Relaxed structures from a DFT study of these cases:
- the reaction Hf* + F* + CH3OH(g) → Hf(OCH3)* + HF(g) at a top Hf atom (originally bonded to 6 F) on amorphous HfF4
- the reaction Hf(OCH3)* + 3 F* → Hf vacancy + HfF3(OCH3)(g) at a top Hf atom (originally bonded to 6 F) on amorphous HfF4
- the reaction Hf* + 4 F* → Hf vacancy + HfF4(g) at a top Hf atom (originally bonded to 6 F) on amorphous HfF4
- the reaction Hf* + 4 F* + CH3OH(g) → Hf vacancy + HfF3(OCH3)(g) + HF(g) at a top Hf atom (originally bonded to 6 F) on amorphous HfF4
- the reaction Hf* + F* + Si(CH3)3(OCH3)(g) → Hf(OCH3)* + SiF(CH3)3(g) at a top Hf atom (originally bonded to 6 F) on amorphous HfF4
- the reaction Hf* + 4 F* + Si(CH3)3(OCH3)(g) → Hf vacancy + HfF3(OCH3)(g) + SiF(CH3)3(g) at a top Hf atom (originally bonded to 6 F) on amorphous HfF4
- a top Hf atom (originally bonded to 6 F) carrying 1 OCH3 (the surface has 1 F fewer) on amorphous HfF4

They can include metastable forms and reference structures, such as a clean host or a free molecule. Learned potentials proposed many of the starting structures, and made any amorphous part.

A slab (CF83H3Hf21O), relaxed in r2SCAN+rVV10 with the first 41 atoms held:
109
Lattice="11.8 0 0 0 11.8 0 0 0 30" pbc="T T F"
F 5.717 9.584 6
F 1.492 7.548 6.907
F 9.397 2.659 7.144
F 1.214 11.111 7.293
F 5.964 4.958 7.647
F 2.848 3.16 7.697
F 9.274 11.02 7.718
F 5.382 11.571 7.737
F 3.58 6.214 7.822
F 3.494 8.928 7.803
Hf 5.394 9.531 7.841
F 5.854 7.575 8.051
F 11.416 1.073 8.326
F 5.754 2.096 8.572
F 0.294 3.442 8.555
F 7.288 9.639 8.612
F 8.407 6.707 8.658
Hf 2.073 7.484 8.687
Hf 10.201 2.698 8.822
F 10.072 4.825 8.817
F 11.653 7.276 8.796
F 3.118 0.094 8.944
F 1.584 5.478 9.087
Hf 5.205 5.897 9.073
Hf 1.021 11.507 9.11
F 1.482 9.423 9.271
Hf 2.189 3.504 9.42
Hf 8.826 10.73 9.517
Hf 5.036 0.693 9.615
F 9.318 0.978 9.594
F 9.474 8.8 9.646
Hf 9.971 6.732 9.745
F 4.931 10.3 9.732
F 11.016 10.793 9.744
F 8.427 3.249 9.844
F 3.878 7.447 9.807
F 1.375 1.622 9.867
F 7.02 11.754 9.894
F 3.743 4.77 10.005
F 3.712 2.307 10.123
F 6.196 4.356 10.172
F 6.269 6.849 10.536
F 10.859 2.775 10.877
F 1.656 7.326 10.861
F 10.907 5.33 10.998
F 1.726 11.217 11.13
F 6.021 1.928 11.17
F 11.085 7.772 11.239
F 1.289 3.808 11.307
F 8.676 6.643 11.324
F 4.155 0.236 11.48
Hf 7.343 3.404 11.539
F 7.396 8.911 11.532
F 9.025 11.044 11.596
F 8.409 1.652 12.022
F 11.293 0.405 12.104
F 9.143 4.088 12.211
F 6.869 5.176 12.383
Hf 11.326 3.994 12.49
Hf 6.982 7.287 12.49
F 2.316 9.225 12.491
Hf 0.803 7.777 12.631
F 4.946 7.16 12.663
F 0.618 5.716 12.83
F 11.593 9.588 12.808
Hf 2.888 11.15 12.791
F 4.639 10.092 12.875
F 2.382 1.366 13.036
Hf 9.683 0.485 13.112
F 4.185 4.451 13.29
F 10.514 2.38 13.457
F 6.792 2.954 13.505
F 2.523 6.923 13.536
F 10.88 7.38 13.657
F 4.615 1.494 13.81
F 1.111 3.385 13.751
F 8.47 6.97 13.841
F 6.682 8.808 13.933
F 9.489 10.425 14.023
F 6.549 11.534 13.958
F 1.284 11.072 14.067
F 10.43 4.858 14.187
Hf 3.084 2.899 14.314
F 6.146 6.223 14.496
Hf 4.168 6.262 14.523
F 8.373 1.212 14.617
F 0.982 8.551 14.672
F 10.941 0.274 14.776
F 3.589 11.01 14.79
F 4.244 8.381 14.876
Hf 5.423 10.066 14.903
Hf 11.418 10.059 14.902
Hf 6.375 1.647 15.038
F 2.796 4.743 15.171
Hf 9.959 6.533 15.338
F 4.906 3.105 15.454
F 10.174 8.592 15.718
F 2.504 1.957 15.816
F 5.541 0.116 16.075
F 11.595 6.241 16.251
F 4.294 6.336 16.401
F 6.197 9.421 16.497
F 7.117 2.362 16.608
O 8.634 6.021 16.551
F 0.199 10.414 16.648
H 6.94 4.936 16.954
C 7.485 5.796 17.341
H 6.84 6.674 17.31
H 7.79 5.595 18.368

A slab (CF83H3Hf21O), relaxed in r2SCAN+rVV10 with the first 41 atoms held:
109
Lattice="11.8 0 0 0 11.8 0 0 0 30" pbc="T T F"
F 5.717 9.584 6
F 1.492 7.548 6.907
F 9.397 2.659 7.144
F 1.214 11.111 7.293
F 5.964 4.958 7.647
F 2.848 3.16 7.697
F 9.274 11.02 7.718
F 5.382 11.571 7.737
F 3.58 6.214 7.822
F 3.494 8.928 7.803
Hf 5.394 9.531 7.841
F 5.854 7.575 8.051
F 11.416 1.073 8.326
F 5.754 2.096 8.572
F 0.294 3.442 8.555
F 7.288 9.639 8.612
F 8.407 6.707 8.658
Hf 2.073 7.484 8.687
Hf 10.201 2.698 8.822
F 10.072 4.825 8.817
F 11.653 7.276 8.796
F 3.118 0.094 8.944
F 1.584 5.478 9.087
Hf 5.205 5.897 9.073
Hf 1.021 11.507 9.11
F 1.482 9.423 9.271
Hf 2.189 3.504 9.42
Hf 8.826 10.73 9.517
Hf 5.036 0.693 9.615
F 9.318 0.978 9.594
F 9.474 8.8 9.646
Hf 9.971 6.732 9.745
F 4.931 10.3 9.732
F 11.016 10.793 9.744
F 8.427 3.249 9.844
F 3.878 7.447 9.807
F 1.375 1.622 9.867
F 7.02 11.754 9.894
F 3.743 4.77 10.005
F 3.712 2.307 10.123
F 6.196 4.356 10.172
F 6.269 6.849 10.537
F 10.859 2.775 10.877
F 1.657 7.326 10.861
F 10.907 5.33 10.998
F 1.726 11.216 11.13
F 6.021 1.928 11.17
F 11.085 7.773 11.238
F 1.289 3.807 11.307
F 8.676 6.643 11.324
F 4.156 0.236 11.48
Hf 7.343 3.404 11.539
F 7.396 8.911 11.531
F 9.026 11.044 11.596
F 8.409 1.653 12.022
F 11.293 0.404 12.104
F 9.143 4.089 12.211
F 6.869 5.177 12.382
Hf 11.326 3.994 12.49
Hf 6.983 7.287 12.489
F 2.315 9.224 12.492
Hf 0.802 7.777 12.631
F 4.948 7.159 12.665
F 0.618 5.715 12.83
F 11.592 9.588 12.809
Hf 2.888 11.149 12.791
F 4.638 10.089 12.874
F 2.381 1.364 13.037
Hf 9.683 0.485 13.111
F 4.184 4.451 13.292
F 10.514 2.38 13.456
F 6.793 2.955 13.506
F 2.522 6.922 13.536
F 10.877 7.377 13.654
F 4.616 1.498 13.808
F 1.111 3.384 13.751
F 8.468 6.967 13.842
F 6.683 8.808 13.934
F 9.489 10.427 14.024
F 6.547 11.535 13.955
F 1.286 11.069 14.07
F 10.43 4.857 14.188
Hf 3.083 2.899 14.315
F 6.144 6.218 14.5
Hf 4.168 6.262 14.526
F 8.373 1.211 14.618
F 0.979 8.548 14.672
F 10.943 0.276 14.775
F 3.592 11.014 14.789
F 4.244 8.382 14.875
Hf 5.425 10.067 14.902
Hf 11.418 10.061 14.903
Hf 6.376 1.649 15.038
F 2.796 4.742 15.174
Hf 9.961 6.533 15.338
F 4.904 3.103 15.457
F 10.175 8.591 15.716
F 2.502 1.956 15.817
F 5.547 0.116 16.076
F 11.596 6.237 16.252
F 4.291 6.34 16.404
F 6.193 9.419 16.498
F 7.121 2.371 16.604
O 8.637 6.03 16.554
F 0.195 10.413 16.65
H 7.005 4.892 17.058
H 6.807 6.649 17.258
C 7.5 5.814 17.364
H 7.814 5.724 18.405

A slab (CF83H3Hf21O), relaxed in r2SCAN+rVV10 with the first 41 atoms held:
109
Lattice="11.8 0 0 0 11.8 0 0 0 30" pbc="T T F"
F 5.717 9.584 6
F 1.492 7.548 6.907
F 9.397 2.659 7.144
F 1.214 11.111 7.293
F 5.964 4.958 7.647
F 2.848 3.16 7.697
F 9.274 11.02 7.718
F 5.382 11.571 7.737
F 3.58 6.214 7.822
F 3.494 8.928 7.803
Hf 5.394 9.531 7.841
F 5.854 7.575 8.051
F 11.416 1.073 8.326
F 5.754 2.096 8.572
F 0.294 3.442 8.555
F 7.288 9.639 8.612
F 8.407 6.707 8.658
Hf 2.073 7.484 8.687
Hf 10.201 2.698 8.822
F 10.072 4.825 8.817
F 11.653 7.276 8.796
F 3.118 0.094 8.944
F 1.584 5.478 9.087
Hf 5.205 5.897 9.073
Hf 1.021 11.507 9.11
F 1.482 9.423 9.271
Hf 2.189 3.504 9.42
Hf 8.826 10.73 9.517
Hf 5.036 0.693 9.615
F 9.318 0.978 9.594
F 9.474 8.8 9.646
Hf 9.971 6.732 9.745
F 4.931 10.3 9.732
F 11.016 10.793 9.744
F 8.427 3.249 9.844
F 3.878 7.447 9.807
F 1.375 1.622 9.867
F 7.02 11.754 9.894
F 3.743 4.77 10.005
F 3.712 2.307 10.123
F 6.196 4.356 10.172
F 6.269 6.847 10.54
F 10.86 2.766 10.878
F 1.661 7.324 10.862
F 10.912 5.327 10.997
F 1.716 11.211 11.129
F 6.022 1.932 11.17
F 11.09 7.771 11.231
F 1.294 3.792 11.306
F 8.682 6.644 11.329
F 4.141 0.238 11.476
Hf 7.343 3.41 11.543
F 7.405 8.909 11.533
F 9.023 11.054 11.593
F 8.409 1.66 12.019
F 11.294 0.388 12.125
F 9.149 4.091 12.221
F 6.87 5.182 12.388
Hf 11.335 3.986 12.483
Hf 6.987 7.292 12.5
F 2.297 9.221 12.501
Hf 0.798 7.763 12.629
F 4.951 7.165 12.67
F 0.65 5.698 12.811
F 11.559 9.557 12.821
Hf 2.878 11.146 12.791
F 4.631 10.1 12.868
F 2.371 1.353 13.047
Hf 9.673 0.494 13.114
F 4.169 4.458 13.289
F 10.523 2.377 13.456
F 6.79 2.96 13.504
F 2.52 6.929 13.549
F 10.877 7.309 13.636
F 1.116 3.378 13.749
F 4.614 1.502 13.802
F 8.458 6.976 13.861
F 6.678 8.819 13.933
F 9.462 10.442 14.016
F 6.557 11.547 13.963
F 1.264 11.047 14.069
F 10.48 4.841 14.202
Hf 3.091 2.895 14.307
F 6.13 6.221 14.519
Hf 4.168 6.271 14.533
F 8.377 1.234 14.619
F 0.94 8.522 14.683
F 10.928 0.27 14.793
F 3.574 11.013 14.784
F 4.243 8.397 14.868
Hf 5.421 10.081 14.9
Hf 11.386 10.056 14.896
Hf 6.378 1.662 15.05
F 2.788 4.736 15.174
Hf 9.987 6.503 15.344
F 4.904 3.113 15.451
F 10.107 8.588 15.649
F 2.498 1.971 15.819
F 5.51 0.134 16.062
F 8.558 5.829 16.382
F 4.18 6.394 16.413
O 11.475 6.299 16.455
F 6.19 9.459 16.5
F 7.106 2.323 16.641
F 0.164 10.34 16.659
H 1.441 7.185 17.014
H 1.356 5.424 17.239
C 0.794 6.355 17.309
H 0.462 6.507 18.337

A slab (CF83H3Hf21O), relaxed in r2SCAN+rVV10 with the first 41 atoms held:
109
Lattice="11.8 0 0 0 11.8 0 0 0 30" pbc="T T F"
F 5.717 9.584 6
F 1.492 7.548 6.907
F 9.397 2.659 7.144
F 1.214 11.111 7.293
F 5.964 4.958 7.647
F 2.848 3.16 7.697
F 9.274 11.02 7.718
F 5.382 11.571 7.737
F 3.58 6.214 7.822
F 3.494 8.928 7.803
Hf 5.394 9.531 7.841
F 5.854 7.575 8.051
F 11.416 1.073 8.326
F 5.754 2.096 8.572
F 0.294 3.442 8.555
F 7.288 9.639 8.612
F 8.407 6.707 8.658
Hf 2.073 7.484 8.687
Hf 10.201 2.698 8.822
F 10.072 4.825 8.817
F 11.653 7.276 8.796
F 3.118 0.094 8.944
F 1.584 5.478 9.087
Hf 5.205 5.897 9.073
Hf 1.021 11.507 9.11
F 1.482 9.423 9.271
Hf 2.189 3.504 9.42
Hf 8.826 10.73 9.517
Hf 5.036 0.693 9.615
F 9.318 0.978 9.594
F 9.474 8.8 9.646
Hf 9.971 6.732 9.745
F 4.931 10.3 9.732
F 11.016 10.793 9.744
F 8.427 3.249 9.844
F 3.878 7.447 9.807
F 1.375 1.622 9.867
F 7.02 11.754 9.894
F 3.743 4.77 10.005
F 3.712 2.307 10.123
F 6.196 4.356 10.172
F 6.273 6.849 10.533
F 1.647 7.322 10.85
F 10.863 2.778 10.88
F 10.909 5.323 10.987
F 1.727 11.218 11.128
F 6.021 1.925 11.17
F 1.284 3.845 11.308
F 8.674 6.63 11.321
F 11.066 7.748 11.283
F 4.154 0.242 11.474
Hf 7.342 3.397 11.539
F 7.41 8.901 11.532
F 9.025 11.049 11.586
F 8.414 1.652 12.026
F 11.289 0.424 12.093
F 9.143 4.082 12.211
F 6.868 5.169 12.38
Hf 11.317 3.999 12.493
Hf 6.982 7.278 12.487
F 2.362 9.216 12.458
F 4.951 7.162 12.649
Hf 0.832 7.801 12.619
F 11.659 9.622 12.757
Hf 2.887 11.158 12.795
F 0.538 5.774 12.869
F 4.655 10.11 12.872
F 2.38 1.387 13.013
Hf 9.688 0.475 13.113
F 4.195 4.443 13.285
F 10.52 2.384 13.472
F 6.79 2.946 13.505
F 2.536 6.892 13.494
F 1.109 3.412 13.744
F 4.605 1.471 13.813
F 8.483 6.926 13.837
F 10.888 7.573 13.772
F 6.696 8.798 13.927
F 9.487 10.383 13.963
F 1.291 11.084 14.041
F 6.563 11.529 13.958
F 10.405 4.919 14.163
Hf 3.085 2.896 14.307
F 6.152 6.227 14.481
Hf 4.178 6.257 14.517
F 8.379 1.206 14.617
F 1.07 8.565 14.648
F 10.92 0.211 14.775
F 3.585 10.987 14.794
F 4.255 8.376 14.862
Hf 11.4 9.978 14.87
Hf 5.428 10.064 14.891
Hf 6.375 1.641 15.04
F 2.8 4.74 15.163
Hf 9.953 6.581 15.35
F 4.903 3.091 15.448
F 2.486 1.955 15.803
O 10.128 8.603 15.887
F 5.53 0.106 16.065
F 11.511 6.118 16.314
F 4.273 6.349 16.391
F 8.569 6.125 16.547
F 6.254 9.441 16.473
F 7.113 2.311 16.625
F 0.251 10.417 16.579
H 9.288 10.151 17.008
C 9.527 9.092 17.121
H 8.605 8.546 17.31
H 10.237 8.966 17.936
